Relaxed surfaces of La4SiO2 (Cmcm)

Miller indices refer to the conventional cell with roughly a = 4.0 Å, b = 12.6 Å, c = 12.6 Å. A slab's termination, or an adsorbate's site, needn't be the most stable one. Unless it was free, the lattice is the bulk crystal's, which may come from another functional.

A (010) slab (16 La, 8 O and 4 Si atoms, net moment 3 μB), relaxed in RPBE:
28
Lattice="4.0573 0 0 0 12.7368 0 0 0 27.7986" pbc="T T F"
La 0 1.098 7.955
La 0 5.27 7.955
Si 2.029 3.184 9.205
O 0 7.006 9.329
O 0 12.1 9.329
La 0 9.553 9.679
La 2.029 6.422 10.826
La 2.029 12.683 10.826
La 0 3.184 11.524
Si 2.029 9.553 11.908
O 0 0.771 12.387
O 0 5.597 12.387
La 0 7.779 13.652
La 0 11.326 13.652
La 2.029 1.411 14.146
La 2.029 4.958 14.146
O 2.029 7.139 15.411
O 2.029 11.966 15.411
Si 0 3.184 15.891
La 2.029 9.553 16.275
La 0 0.053 16.973
La 0 6.315 16.973
La 2.029 3.184 18.12
O 2.029 0.637 18.47
O 2.029 5.731 18.47
Si 0 9.553 18.594
La 2.029 7.466 19.843
La 2.029 11.639 19.843

A (010) slab with N added as an adsorbate (32 La, 1 N, 16 O and 8 Si atoms, net moment 4.7 μB), relaxed in RPBE with the first 40 atoms held:
57
Lattice="8.1145 0 0 0 12.7368 0 0 0 27.7986" pbc="T T F"
La 0 1.098 6.705
La 4.057 1.098 6.705
La 0 5.27 6.705
La 4.057 5.27 6.705
Si 2.029 3.184 7.955
Si 6.086 3.184 7.955
O 0 7.006 8.079
O 4.057 7.006 8.079
O 0 12.1 8.079
O 4.057 12.1 8.079
La 0 9.553 8.429
La 4.057 9.553 8.429
La 2.029 6.422 9.576
La 6.086 6.422 9.576
La 2.029 12.683 9.576
La 6.086 12.683 9.576
La 0 3.184 10.274
La 4.057 3.184 10.274
Si 2.029 9.553 10.658
Si 6.086 9.553 10.658
O 0 0.771 11.137
O 4.057 0.771 11.137
O 0 5.597 11.137
O 4.057 5.597 11.137
La 0 7.779 12.402
La 4.057 7.779 12.402
La 0 11.326 12.402
La 4.057 11.326 12.402
La 2.029 1.411 12.896
La 6.086 1.411 12.896
La 2.029 4.958 12.896
La 6.086 4.958 12.896
O 2.029 7.139 14.161
O 6.086 7.139 14.161
O 2.029 11.966 14.161
O 6.086 11.966 14.161
Si 0 3.184 14.641
Si 4.057 3.184 14.641
La 2.029 9.553 15.025
La 6.086 9.553 15.025
La 0 0.04 15.754
La 4.057 0.057 15.797
La 0 6.328 15.754
La 4.057 6.311 15.797
La 2.016 3.184 16.901
La 6.099 3.184 16.901
O 2.037 0.561 17.223
O 6.078 0.561 17.223
O 2.037 5.808 17.223
O 6.078 5.808 17.223
Si 0 9.553 17.165
Si 4.057 9.553 17.419
La 1.87 7.624 18.642
La 6.244 7.624 18.642
La 1.87 11.481 18.642
La 6.244 11.481 18.642
N 0 9.553 18.983

A (010) slab with N added as an adsorbate (32 La, 1 N, 16 O and 8 Si atoms, net moment 5.9 μB), relaxed in RPBE with the first 40 atoms held:
57
Lattice="8.1145 0 0 0 12.7368 0 0 0 27.7986" pbc="T T F"
La 0 1.098 6.705
La 4.057 1.098 6.705
La 0 5.27 6.705
La 4.057 5.27 6.705
Si 2.029 3.184 7.955
Si 6.086 3.184 7.955
O 0 7.006 8.079
O 4.057 7.006 8.079
O 0 12.1 8.079
O 4.057 12.1 8.079
La 0 9.553 8.429
La 4.057 9.553 8.429
La 2.029 6.422 9.576
La 6.086 6.422 9.576
La 2.029 12.683 9.576
La 6.086 12.683 9.576
La 0 3.184 10.274
La 4.057 3.184 10.274
Si 2.029 9.553 10.658
Si 6.086 9.553 10.658
O 0 0.771 11.137
O 4.057 0.771 11.137
O 0 5.597 11.137
O 4.057 5.597 11.137
La 0 7.779 12.402
La 4.057 7.779 12.402
La 0 11.326 12.402
La 4.057 11.326 12.402
La 2.029 1.411 12.896
La 6.086 1.411 12.896
La 2.029 4.958 12.896
La 6.086 4.958 12.896
O 2.029 7.139 14.161
O 6.086 7.139 14.161
O 2.029 11.966 14.161
O 6.086 11.966 14.161
Si 0 3.184 14.641
Si 4.057 3.184 14.641
La 2.029 9.553 15.025
La 6.086 9.553 15.025
La 4.058 0.047 15.648
La 0.001 6.322 15.727
La 4.058 6.345 15.73
La 0.003 0.078 16.034
La 2.069 3.165 16.876
La 6.045 3.162 16.875
O 2.291 0.743 17.111
O 5.826 0.742 17.113
O 2.02 5.697 17.204
O 6.096 5.695 17.201
Si 8.113 9.167 17.299
Si 4.058 9.337 17.342
N 0.002 12.31 18.448
La 2.036 7.364 18.664
La 6.078 7.359 18.665
La 2.029 11.695 18.684
La 6.09 11.692 18.681

A (010) slab with H added as an adsorbate (1 H, 32 La, 16 O and 8 Si atoms, net moment 5.6 μB), relaxed in RPBE with the first 40 atoms held:
57
Lattice="8.1145 0 0 0 12.7368 0 0 0 27.7986" pbc="T T F"
La 0 1.098 6.705
La 4.057 1.098 6.705
La 0 5.27 6.705
La 4.057 5.27 6.705
Si 2.029 3.184 7.955
Si 6.086 3.184 7.955
O 0 7.006 8.079
O 4.057 7.006 8.079
O 0 12.1 8.079
O 4.057 12.1 8.079
La 0 9.553 8.429
La 4.057 9.553 8.429
La 2.029 6.422 9.576
La 6.086 6.422 9.576
La 2.029 12.683 9.576
La 6.086 12.683 9.576
La 0 3.184 10.274
La 4.057 3.184 10.274
Si 2.029 9.553 10.658
Si 6.086 9.553 10.658
O 0 0.771 11.137
O 4.057 0.771 11.137
O 0 5.597 11.137
O 4.057 5.597 11.137
La 0 7.779 12.402
La 4.057 7.779 12.402
La 0 11.326 12.402
La 4.057 11.326 12.402
La 2.029 1.411 12.896
La 6.086 1.411 12.896
La 2.029 4.958 12.896
La 6.086 4.958 12.896
O 2.029 7.139 14.161
O 6.086 7.139 14.161
O 2.029 11.966 14.161
O 6.086 11.966 14.161
Si 0 3.184 14.641
Si 4.057 3.184 14.641
La 2.029 9.553 15.025
La 6.086 9.553 15.025
La 0 0.055 15.696
La 4.057 0.06 15.729
La 0 6.311 15.724
La 4.057 6.316 15.722
La 2.034 3.179 16.861
La 6.08 3.179 16.861
O 1.986 0.639 17.212
O 6.129 0.639 17.212
O 2.036 5.72 17.223
O 6.078 5.72 17.223
Si 0 9.535 17.342
Si 4.057 9.547 17.357
La 2.031 7.453 18.601
La 6.083 7.453 18.601
La 1.95 11.646 18.646
La 6.164 11.646 18.646
H 0 12.114 19.933

A (010) slab with OH added as an adsorbate (1 H, 32 La, 17 O and 8 Si atoms, net moment 4.4 μB), relaxed in RPBE with the first 40 atoms held:
58
Lattice="8.1145 0 0 0 12.7368 0 0 0 27.7986" pbc="T T F"
La 0 1.098 6.705
La 4.057 1.098 6.705
La 0 5.27 6.705
La 4.057 5.27 6.705
Si 2.029 3.184 7.955
Si 6.086 3.184 7.955
O 0 7.006 8.079
O 4.057 7.006 8.079
O 0 12.1 8.079
O 4.057 12.1 8.079
La 0 9.553 8.429
La 4.057 9.553 8.429
La 2.029 6.422 9.576
La 6.086 6.422 9.576
La 2.029 12.683 9.576
La 6.086 12.683 9.576
La 0 3.184 10.274
La 4.057 3.184 10.274
Si 2.029 9.553 10.658
Si 6.086 9.553 10.658
O 0 0.771 11.137
O 4.057 0.771 11.137
O 0 5.597 11.137
O 4.057 5.597 11.137
La 0 7.779 12.402
La 4.057 7.779 12.402
La 0 11.326 12.402
La 4.057 11.326 12.402
La 2.029 1.411 12.896
La 6.086 1.411 12.896
La 2.029 4.958 12.896
La 6.086 4.958 12.896
O 2.029 7.139 14.161
O 6.086 7.139 14.161
O 2.029 11.966 14.161
O 6.086 11.966 14.161
Si 0 3.184 14.641
Si 4.057 3.184 14.641
La 2.029 9.553 15.025
La 6.086 9.553 15.025
La 0 0.061 15.704
La 4.057 0.067 15.733
La 0 6.314 15.718
La 4.057 6.32 15.722
La 2.035 3.191 16.863
La 6.08 3.19 16.863
O 2.005 0.616 17.203
O 6.109 0.615 17.203
O 2.034 5.713 17.218
O 6.081 5.712 17.217
Si 0 9.527 17.347
Si 4.058 9.547 17.362
La 2.033 7.448 18.594
La 6.082 7.448 18.593
La 6.179 11.65 18.68
La 1.934 11.65 18.681
O 8.113 12.216 20.077
H 8.113 0.037 20.872

A (112) slab (32 La, 16 O and 8 Si atoms, net moment 7.7 μB), relaxed in r2SCAN:
56
Lattice="6.5718 0 0 2.4554 14.7809 0 0 0 28.7776" pbc="T T F"
La 3.258 5.051 8.091
Si 1.258 3.023 8.176
La 1.761 0.043 8.724
O 1.994 6.656 8.972
La 5.158 1.975 9.221
La 1.537 8.923 9.616
La 4.451 11.011 9.617
O 3.67 0.249 9.831
La 7.559 12.784 9.777
La 6.643 5.405 9.861
O 4.428 4.15 10.143
Si 5.325 8.392 10.739
La 2.249 2.811 11.097
O 2.178 10.857 11.061
O 5.61 12.411 11.233
La 3.253 6.072 11.269
Si 0.186 0.541 11.393
O 0.976 4.778 12.064
La 6.282 14.725 12.33
La 3.375 12.485 12.521
La 5.365 3.434 12.789
La 6.583 10.745 12.759
La 3.193 9.115 12.919
La 6.78 7.012 13.051
O 3.246 2.022 13.617
Si 4.107 6.362 14.184
La 2.003 4.043 14.335
O 4.461 10.748 14.291
La 0.886 0.841 14.442
O 7.454 8.917 14.487
Si 7.809 13.302 14.594
O 6.215 2.862 15.161
La 5.136 12.653 15.727
La 2.151 10.549 15.858
La 4.096 1.45 15.989
La 5.333 8.919 16.019
La 1.969 7.179 16.256
La 5.634 4.94 16.447
O 1.912 0.106 16.714
Si 2.703 4.342 17.385
O 6.306 7.253 17.545
La 8.663 13.593 17.509
La 0.639 2.072 17.68
O 3.166 8.807 17.716
Si 6.591 11.272 18.038
O 5.033 0.734 18.634
O 5.79 4.635 18.947
La 5.273 14.259 18.917
La 4.357 6.88 19.001
La 7.465 8.653 19.16
La 3.808 10.741 19.162
La 4.302 2.908 19.556
O 3.35 13.008 19.806
La 1.127 4.841 20.053
Si 1.631 1.861 20.601
La 8.658 14.613 20.686

A (021) slab (32 La, 16 O and 8 Si atoms, net moment 8.5 μB), relaxed in r2SCAN:
56
Lattice="4.0171 0 0 0 28.2213 0 0 0 26.857" pbc="T T F"
La 0 0.251 8.234
La 2.009 20.75 8.242
La 0 10.252 8.401
La 2.009 24.99 8.41
La 0 5.978 8.836
O 2.009 1.043 9.093
O 2.009 22.787 9.132
O 0 8.19 9.316
O 0 15.874 9.417
La 2.009 16.999 9.837
Si 0 19.553 10.174
Si 2.009 11.465 10.252
La 0 2.761 10.432
Si 0 26.023 10.401
La 0 13.962 10.58
La 0 22.73 10.709
La 2.009 8.253 10.909
Si 2.009 5.026 11.02
La 2.009 0.115 11.362
O 2.009 15.361 11.709
O 2.009 22.61 12.34
La 0 10.918 12.527
La 2.009 20.002 12.461
O 0 1.485 12.6
O 0 8.411 12.567
La 2.009 25.156 12.696
La 0 5.942 13.129
La 0 16.855 13.245
La 2.009 2.805 13.612
La 2.009 13.719 13.728
La 0 22.726 14.161
La 2.009 8.742 14.33
O 2.009 11.25 14.29
O 2.009 18.176 14.257
La 0 27.879 14.396
O 0 25.272 14.517
O 0 4.299 15.148
La 0 19.546 15.495
Si 0 14.634 15.837
La 0 11.407 15.948
La 2.009 25.152 16.148
La 2.009 5.698 16.277
La 2.009 16.9 16.425
Si 2.009 21.858 16.456
Si 0 8.196 16.605
Si 2.009 0.107 16.683
La 0 2.661 17.02
O 2.009 3.786 17.44
O 2.009 11.471 17.541
O 0 25.095 17.725
O 0 18.617 17.764
La 2.009 13.683 18.021
La 0 22.892 18.447
La 2.009 9.409 18.456
La 2.009 19.409 18.623
La 0 27.132 18.615

A (001) slab (8 La, 4 O and 2 Si atoms, net moment 3.9 μB), relaxed in r2SCAN with the first 7 atoms held:
14
Lattice="4.0171 0 0 2.0085 6.2574 0 0 0 27.6897" pbc="T T F"
La 2.009 0.852 11.727
Si 2.009 4.865 11.727
La 4.017 3.354 13.546
O 2.009 1.564 14.144
La 0 0 14.889
O 4.017 4.693 15.635
La 2.009 2.903 16.232
O 4.017 5.114 8.276
La 2.009 6.217 8.619
O 2.009 1.684 9.48
La 4.017 3.287 9.689
Si 4.017 1.356 17.901
La 4.017 5.334 18
La 2.009 2.386 19.897

A (021) slab (16 La, 8 O and 4 Si atoms, net moment 4.3 μB), relaxed in r2SCAN with the first 10 atoms held:
28
Lattice="4.0171 0 0 2.0085 14.1107 0 0 0 26.2183" pbc="T T F"
La 2.009 0.083 11.018
O 4.017 1.413 12.357
O 4.017 8.468 12.357
La 4.017 10.934 12.631
La 4.017 5.987 12.79
La 2.009 2.775 13.428
La 2.009 13.674 14.067
La 2.009 8.726 14.226
O 4.017 4.137 14.5
O 2.009 11.192 14.5
La 4.017 0.005 7.964
La 4.017 10.562 8.41
La 4.017 6.153 8.612
O 2.009 0.891 8.732
O 4.017 8.329 9.121
La 4.017 2.729 10.127
Si 2.009 11.768 10.326
Si 2.009 5.014 10.721
La 2.009 8.433 10.746
La 2.009 5.837 15.968
La 4.017 11.23 16.094
Si 2.009 0.308 16.287
Si 4.017 8.129 16.524
La 4.017 2.78 16.664
O 2.009 3.9 17.045
O 2.009 11.227 17.688
La 2.009 13.355 18.383
La 2.009 9.117 18.484

A (130) slab (32 La, 16 O and 8 Si atoms, net moment 8.7 μB), relaxed in r2SCAN:
56
Lattice="8.6869 0 0 0 12.6474 0 0 0 26.2527" pbc="T T F"
La 2.345 9.486 7.942
Si 8.084 9.486 7.945
La 5.669 7.711 8.325
La 5.669 11.26 8.325
O 2.679 7.187 8.645
O 2.679 11.784 8.645
La 0.258 6.429 9.085
La 0.258 12.542 9.085
O 6.402 0.713 9.235
O 6.402 5.611 9.235
La 3.697 1.221 9.35
La 3.697 5.103 9.35
Si 1.307 3.162 9.533
La 6.941 3.162 9.454
Si 5.207 9.486 10.715
La 8.184 9.486 10.938
La 2.718 7.72 11.208
La 2.718 11.252 11.208
O 0.059 7.074 11.401
O 0.059 11.897 11.401
La 6.198 6.34 11.713
La 6.198 12.631 11.713
O 3.729 0.777 11.915
O 3.729 5.546 11.915
La 1.059 1.386 12.215
La 1.059 4.937 12.215
La 4.236 3.162 12.49
Si 7.206 3.162 12.459
Si 2.465 9.486 13.794
La 5.434 9.486 13.763
La 8.611 7.71 14.038
La 8.611 11.261 14.038
O 5.941 7.101 14.337
O 5.941 11.87 14.337
La 3.472 0.016 14.54
La 3.472 6.307 14.54
O 0.924 0.75 14.852
O 0.924 5.574 14.852
La 6.952 1.396 15.045
La 6.952 4.928 15.045
La 1.487 3.162 15.315
Si 4.463 3.162 15.538
Si 8.363 9.486 16.72
La 2.73 9.486 16.799
La 5.973 7.545 16.903
La 5.973 11.426 16.903
O 3.268 7.037 17.017
O 3.268 11.934 17.017
La 0.725 0.105 17.168
La 0.725 6.219 17.168
O 6.991 0.863 17.607
O 6.991 5.461 17.607
La 4.001 1.387 17.928
La 4.001 4.937 17.928
Si 1.587 3.162 18.308
La 7.325 3.162 18.31

A (012) slab (32 La, 16 O and 8 Si atoms, net moment 5.8 μB), relaxed in r2SCAN with the first 25 atoms held:
56
Lattice="4.0171 0 0 0 28.0434 0 0 0 26.1853" pbc="T T F"
La 0 25.738 10.886
La 0 1.866 10.956
O 2.009 3.733 11.23
La 2.009 16.291 11.16
La 0 5.466 11.27
O 2.009 7.198 11.31
La 0 19.488 11.27
La 2.009 22.685 11.381
La 0 9.065 11.584
La 0 13.237 11.654
Si 2.009 27.741 11.898
O 2.009 20.548 12.641
O 0 24.012 12.721
Si 0 16.819 13.464
La 2.009 3.28 13.708
La 2.009 7.451 13.778
La 0 21.876 13.982
O 0 9.318 14.052
La 2.009 11.051 14.092
O 0 12.783 14.132
La 2.009 25.073 14.092
La 0 0.226 14.203
La 2.009 14.65 14.406
La 2.009 18.822 14.476
Si 0 5.283 14.72
La 2.009 24.458 8.079
La 2.009 20.215 8.165
Si 0 5.486 8.294
La 0 10.899 8.275
O 0 25.912 8.363
La 0 17.151 8.519
O 0 1.191 8.613
La 2.009 27.894 8.621
La 2.009 3.408 8.692
La 2.009 13.935 8.658
La 2.009 7.563 8.778
Si 0 22.226 9.171
O 2.009 18.482 9.791
O 0 15.065 9.879
Si 2.009 11.233 10.591
O 2.009 1.451 15.494
O 0 26.08 15.56
Si 2.009 22.325 16.189
La 0 8.92 16.65
La 0 13.121 16.676
O 2.009 15.346 16.735
La 0 16.677 16.742
La 2.009 27.361 16.802
La 0 2.6 16.92
O 2.009 18.649 17.003
Si 2.009 11.065 17.054
La 0 24.324 17.192
La 0 20.1 17.285
La 2.009 5.851 17.364
O 2.009 3.569 17.66
O 0 6.895 17.872

A (133) slab (40 La, 20 O and 10 Si atoms, net moment 7.7 μB), relaxed in r2SCAN with the first 23 atoms held:
70
Lattice="8.6869 0 0 -0.3278 15.3399 0 0 0 27.4592" pbc="T T F"
La 5.202 6.642 11.691
O 5.306 11.655 11.871
Si 7.684 8.367 12.391
La 2.007 8.305 12.482
La 2.786 12.065 12.591
La 3.894 0.485 12.701
Si 6.904 0.423 12.791
O 0.266 12.475 13.311
La 0.698 2.148 13.492
O 3.38 2.757 13.661
La 5.202 9.641 13.749
La 5.901 3.576 13.784
La 6.271 12.852 13.819
O 8.421 4.396 13.908
La 2.416 5.005 14.077
O 2.52 10.017 14.257
Si 4.897 6.73 14.777
La 7.907 6.668 14.868
La 0 10.427 14.977
La 0.78 14.187 15.086
Si 3.79 14.125 15.177
O 6.167 10.838 15.697
La 6.599 0.511 15.877
La 0.898 4.004 7.954
Si 3.759 3.935 8.133
La 7.908 15.243 8.157
La 3.588 0.831 8.785
La 6.205 5.341 8.832
O 6.061 0.244 8.923
O 0.307 6.095 8.902
La 1.934 12.813 9.015
La 2.824 6.785 9.263
O 5.445 7.613 9.278
La 8.017 8.222 9.347
O 8.06 13.529 9.601
Si 1.839 9.99 9.98
La 4.818 9.886 10.078
Si 0.987 1.989 10.212
La 6.642 2.188 10.345
La 5.497 13.672 10.362
O 3.019 14.081 10.798
La 3.475 3.697 11.117
O 6.144 4.424 11.235
La 8.014 11.312 11.265
La -0.019 5.205 11.437
O 2.54 6.012 11.543
La 0.462 14.515 11.556
O 0.556 1.176 16.011
La 3.149 1.947 16.094
La 2.449 7.818 16.16
O 5.629 2.795 16.337
La 3.545 11.223 16.258
La 8.236 3.428 16.466
O 0.073 8.684 16.703
Si 2.101 4.87 17.18
La 5.119 4.976 17.245
La 6.267 8.774 17.151
O 7.031 6.373 17.452
La 6.694 12.583 17.505
Si 1.002 12.586 17.612
O 2.886 9.396 17.706
La 0.293 0.331 18.297
La 3.543 14.314 18.26
O 6.077 14.863 18.297
O 2.744 1.044 18.527
La 0.921 9.856 18.667
La 5.675 1.814 18.78
La -0.123 5.964 18.968
La 2.39 3.037 19.618
Si 8.189 3.047 19.553

A (025) slab (40 La, 20 O and 10 Si atoms, net moment 8.7 μB), relaxed in r2SCAN with the first 21 atoms held:
70
Lattice="4.0171 0 0 2.0085 33.7465 0 0 0 27.3012" pbc="T T F"
La 4.017 15.429 11.605
La 2.009 12.428 12.353
Si 2.009 17.51 12.446
La 4.017 9.233 12.51
Si 2.009 0.955 12.575
La 2.009 6.038 12.668
La 4.017 3.036 13.416
O 4.017 13.863 13.578
O 4.017 30.736 13.578
La 2.009 25.394 13.671
La 2.009 29.007 13.683
La 2.009 32.62 13.695
O 2.009 10.404 13.788
O 4.017 27.277 13.788
La 2.009 21.231 13.95
La 4.017 18.229 14.698
Si 4.017 23.311 14.791
Si 4.017 6.757 14.92
La 2.009 15.034 14.855
La 4.017 11.839 15.013
La 2.009 8.837 15.761
La 4.017 28.464 7.98
La 2.009 31.275 8.179
Si 4.017 22.92 8.381
La 2.009 25.008 8.677
La 2.009 13.931 8.911
La 2.009 20.893 8.94
O 4.017 15.403 9.072
O 4.017 18.733 9.058
La 2.009 17.383 9.181
O 4.017 32.727 9.264
La 2.009 9.727 9.368
O 4.017 2.491 9.521
La 4.017 6.764 9.995
La 4.017 0.329 10.102
La 2.009 3.571 10.165
Si 4.017 11.811 10.187
Si 2.009 28.947 10.243
O 2.009 8.12 11.148
La 4.017 31.043 11.139
O 2.009 24.965 11.172
La 4.017 26.791 11.255
La 4.017 19.6 11.351
O 2.009 21.413 11.418
La 4.017 23.187 11.367
O 4.017 4.741 11.497
O 2.009 19.547 15.882
La 2.008 1.092 16.002
O 4.017 2.842 15.962
La 2.009 4.659 16.016
La 4.017 31.281 16.063
O 4.017 16.155 16.233
O 2.009 33.06 16.179
La 4.017 26.973 16.288
Si 2.009 29.176 16.994
Si 2.009 12.446 17.182
La 4.017 20.794 17.206
La 2.009 17.53 17.365
La 2.009 24.062 17.372
O 4.017 25.18 17.779
O 2.009 21.822 17.874
La 4.017 14.533 18
La 4.017 6.865 18.186
O 2.009 5.498 18.32
O 2.008 8.845 18.291
La 4.017 3.33 18.433
La 4.017 10.323 18.461
La 2.009 32.928 18.705
Si 2.009 1.269 18.993
La 4.017 29.497 19.187

A (012) slab (32 La, 16 O and 8 Si atoms, net moment 6.6 μB), relaxed in r2SCAN with the first 26 atoms held:
56
Lattice="4.0171 0 0 0 28.0434 0 0 0 26.848" pbc="T T F"
Si 2.009 0.064 11.385
La 0 14.568 11.629
La 0 18.74 11.699
La 2.009 5.121 11.903
La 0 8.318 12.013
O 2.009 20.607 11.973
La 0 22.34 12.013
La 2.009 11.515 12.123
O 2.009 24.072 12.053
La 0 25.939 12.327
La 0 2.067 12.397
Si 2.009 16.572 12.641
O 2.009 9.378 13.384
O 0 12.843 13.464
Si 0 5.649 14.207
La 2.009 20.153 14.451
La 2.009 24.325 14.521
La 0 10.706 14.725
La 2.009 13.903 14.835
O 0 26.192 14.795
La 2.009 27.924 14.835
O 0 1.614 14.875
La 0 17.1 14.945
La 2.009 3.481 15.149
La 2.009 7.652 15.219
Si 0 22.157 15.463
O 0 1.8 8.502
La 2.009 13.306 8.817
La 2.009 9.075 8.922
Si 0 22.342 9.028
La 0 27.721 8.996
O 0 14.758 9.1
La 2.009 2.855 9.217
La 0 6.063 9.293
La 2.009 16.725 9.37
O 0 18.079 9.358
La 2.009 20.268 9.433
La 2.009 24.392 9.538
Si 0 11.084 9.912
O 0 3.922 10.622
O 2.009 7.322 10.558
O 2.009 18.299 16.226
O 0 14.899 16.29
Si 2.009 11.136 16.936
La 0 25.872 17.31
La 0 1.953 17.415
O 2.009 4.142 17.49
La 0 5.496 17.478
La 2.009 16.158 17.555
La 0 19.365 17.631
O 2.009 7.463 17.748
Si 2.009 27.922 17.82
La 0 13.146 17.926
La 2.009 22.544 17.852
La 0 8.915 18.031
O 2.009 20.421 18.346

A (133) slab (40 La, 20 O and 10 Si atoms, net moment 8.8 μB), relaxed in r2SCAN with the first 28 atoms held:
70
Lattice="8.6869 0 0 -0.3278 15.3399 0 0 0 28.1792" pbc="T T F"
La 6.599 10.938 11.826
O 0.594 11.547 11.995
La 2.744 3.091 12.084
La 3.114 12.366 12.119
La 3.812 6.302 12.153
O 5.634 13.186 12.242
La 8.317 13.795 12.411
O 0.061 3.468 12.591
Si 2.439 0.18 13.111
La 5.449 0.118 13.202
La 6.228 3.878 13.311
La 7.008 7.638 13.421
Si 1.331 7.575 13.511
O 3.708 4.288 14.032
La 3.812 9.301 14.212
O 6.495 9.91 14.381
La 8.644 1.454 14.47
La 1.026 4.664 14.539
La 0.328 10.729 14.504
O 2.848 11.548 14.628
La 5.53 12.157 14.797
O 5.962 1.83 14.977
Si 8.012 13.882 15.497
La 2.335 13.82 15.588
La 3.442 2.24 15.697
La 4.222 6 15.806
Si 7.231 5.938 15.897
O 0.922 2.65 16.417
O 5.019 6.669 8.517
La 2.782 7.166 8.712
La 3.987 11.218 8.672
Si 6.862 11.141 8.807
La 6.704 8.042 9.302
La 5.352 4.602 9.636
O 0.456 7.435 9.618
La 0.622 12.5 9.55
O 3.417 13.29 9.618
La 5.952 13.981 9.954
O -0.143 14.78 9.998
La 2.761 0.057 10.067
O 2.864 5.455 10.182
Si 5.278 1.763 10.71
La 8.26 1.708 10.794
La 0.26 5.495 10.995
Si 4.125 9.225 10.987
La 1.08 9.329 11.042
O 6.417 5.814 11.419
La 0.983 7.657 16.531
O 3.681 8.29 16.713
La 6.266 9.103 16.814
La 5.544 14.988 16.852
La 6.948 3.025 16.989
O 0.05 9.963 17.063
La 2.646 10.547 17.165
O 3.384 0.353 17.496
La 0.935 0.695 17.916
Si 5.177 12.033 17.857
La 8.146 12.139 17.983
La 1.423 4.407 18.218
Si 4.417 4.358 18.317
O 6.292 1.184 18.446
La 6.955 6.129 18.969
O 0.803 6.686 19
La 3.387 7.48 18.995
O 5.849 8.205 19.259
La 4.318 1.616 19.393
La 0.077 8.97 19.47
La 2.898 13.091 19.552
Si 2.589 10.204 20.247
La 5.458 10.234 20.311

A (113) slab (32 La, 16 O and 8 Si atoms, net moment 6 μB), relaxed in r2SCAN with the first 23 atoms held:
56
Lattice="6.5718 0 0 -2.8887 17.0769 0 0 0 26.8241" pbc="T T F"
La 0.197 5.565 11.554
Si 2.554 13.993 11.676
La -1.966 16.314 11.824
La 3.194 7.683 11.926
La 0 9.367 12.069
La 3.378 11.05 12.212
La 1.966 2.419 12.315
Si 4.018 4.741 12.462
La -0.197 13.168 12.584
O 6.22 1.059 12.924
O 0.876 7.208 13.339
La 1.228 16.62 13.485
O 4.468 8.955 13.632
O -0.876 15.104 14.047
La 5.541 2.995 14.386
Si 1.326 11.423 14.509
La 3.378 13.744 14.656
La 1.966 5.113 14.758
La 5.344 6.797 14.902
La 2.15 8.48 15.045
La -2.15 16.926 15.147
Si 2.79 2.171 15.295
La -1.425 10.598 15.417
La -0.294 4.337 8.055
O 4.463 3.248 8.704
La 1.319 8.229 8.701
O 0.113 13.754 8.83
Si -2.804 16.816 8.929
La 2.293 1.715 8.97
La -2.092 13.785 9.107
La 4.487 10.022 9.161
La 1.099 11.752 9.443
La 3.054 4.953 9.535
Si 5.248 7.147 9.489
La 1.053 15.704 9.691
O 0.827 3.53 9.996
O 2.161 9.599 10.492
La 5.352 2.069 10.75
O -0.959 11.477 10.798
O 3.205 0.63 11.05
O 2.101 15.767 15.542
O -0.265 4.618 16.203
La 0.221 14.203 16.158
O 3.178 6.483 16.493
O -1.743 12.811 16.54
Si -0.054 8.554 17.114
La 4.378 0.319 17.347
La 4.222 4.316 17.566
La 1.521 10.981 17.629
O 1.922 13.279 17.589
La 0.835 2.33 17.766
La 0.893 5.952 17.891
Si -1.416 16.3 17.988
O 5.175 2.293 18.167
La 3.962 7.916 18.226
La 3.954 13.612 18.431
